Computed properties of Sr3SnSe (P3m1)

This crystal was derived from Sr3GeSe (P3m1; itself a randomly generated crystal) by replacing Ge by Sn.

Method
PBE: plane-wave DFT (VASP), gave the structure
G0W0@PBE: many-body GW (ABINIT), at the PBE geometry
MACE-MPA-0: machine-learned potential, relaxed for itself
r2SCAN: meta-GGA DFT (our DFT code), relaxed for itself

Computing times, on virtual CPUs of a shared Intel Xeon (Granite Rapids) server
Method | k-points | One run
PBE (VASP) | 6×6×3 | not given
r2SCAN (our DFT code) | 6×6×3 | 23 s on 1 CPU
HSE06@PBE (GPAW) | 3×3×2 | not given
G0W0@PBE (ABINIT) | 3×3×1 | not given
MACE-MPA-0 | n/a | under 1 s on 1 CPU
One run is the wall time to compute the 5-atom cell from scratch, at fixed geometry with those k-points, plus any analysis of its bands, orbitals and charges, which differs between methods.

A machine-learned potential finds that this structure, once disturbed, distorts and gains at least 100 meV per atom. The G0W0@PBE k-mesh misses a band edge, which was reached by a step of 0.09 eV along the PBE bands.

Structure
Trigonal, P3m1 (No. 156), with a = 5.201 Å, c = 8.693 Å
Sn 1a (0, 0, 0.402)
Se 1b (1/3, 2/3, 0.877)
Sr 1c (2/3, 1/3, 0.208), 1b (1/3, 2/3, 0.512), 1c (2/3, 1/3, 0.753)

Properties
Band gap (eV): PBE gives 0.30, G0W0@PBE gives 0.65, r2SCAN gives 0.81
Formation energy (eV/atom): PBE gives −0.864, MACE-MPA-0 gives −0.869, r2SCAN gives −1.040
Volume per atom (Å³): PBE gives 40.73, MACE-MPA-0 gives 39.72, r2SCAN gives 38.98
Harmonic-mean electron mass (m_e): PBE gives 0.169, r2SCAN gives 0.231
Harmonic-mean hole mass (m_e): r2SCAN gives 0.68

In PBE the gap is indirect; the valence edge is mainly Sn p and Sr d; the conduction edge is mainly Sr s, Sn s and Se s.

Stability
At 0 K, MACE-MPA-0 finds it unstable against strain.